Relaxed crystal structures

MnPtBe4 (F-43m), relaxed in r2SCAN:
{"group": "F-43m", "cell": {"a": 6.178}, "sites": [["Pt", "4a", 0, 0, 0], ["Mn", "4c", 0.25, 0.25, 0.25], ["Be", "16e", 0.6246, 0.6246, 0.6246]]}

TiMn2Pt (F-43m), relaxed in r2SCAN:
{"group": "F-43m", "cell": {"a": 6.235}, "sites": [["Mn", "4a", 0, 0, 0], ["Ti", "4b", 0.5, 0.5, 0.5], ["Pt", "4c", 0.25, 0.25, 0.25], ["Mn", "4d", 0.75, 0.75, 0.75]]}

TiMn2Pt (F-43m), relaxed in PBE:
{"group": "F-43m", "cell": {"a": 6.06}, "sites": [["Mn", "4a", 0, 0, 0], ["Ti", "4b", 0.5, 0.5, 0.5], ["Pt", "4c", 0.25, 0.25, 0.25], ["Mn", "4d", 0.75, 0.75, 0.75]]}

MnPtBeGa (I-4m2), relaxed in r2SCAN:
{"group": "I-4m2", "cell": {"a": 3.933, "c": 6.716}, "sites": [["Mn", "2a", 0, 0, 0], ["Pt", "2b", 0, 0, 0.5], ["Be", "2c", 0, 0.5, 0.25], ["Ga", "2d", 0, 0.5, 0.75]]}

MgMnNiGa (F-43m), relaxed in r2SCAN:
{"group": "F-43m", "cell": {"a": 6.071}, "sites": [["Mn", "4a", 0, 0, 0], ["Ni", "4b", 0.5, 0.5, 0.5], ["Mg", "4c", 0.25, 0.25, 0.25], ["Ga", "4d", 0.75, 0.75, 0.75]]}

MgMnNiGa (F-43m), relaxed in PBE:
{"group": "F-43m", "cell": {"a": 6.097}, "sites": [["Mn", "4a", 0, 0, 0], ["Ni", "4b", 0.5, 0.5, 0.5], ["Mg", "4c", 0.25, 0.25, 0.25], ["Ga", "4d", 0.75, 0.75, 0.75]]}

MnNiBeGa (F-43m), relaxed in r2SCAN:
{"group": "F-43m", "cell": {"a": 5.706}, "sites": [["Mn", "4a", 0, 0, 0], ["Ni", "4b", 0.5, 0.5, 0.5], ["Be", "4c", 0.25, 0.25, 0.25], ["Ga", "4d", 0.75, 0.75, 0.75]]}
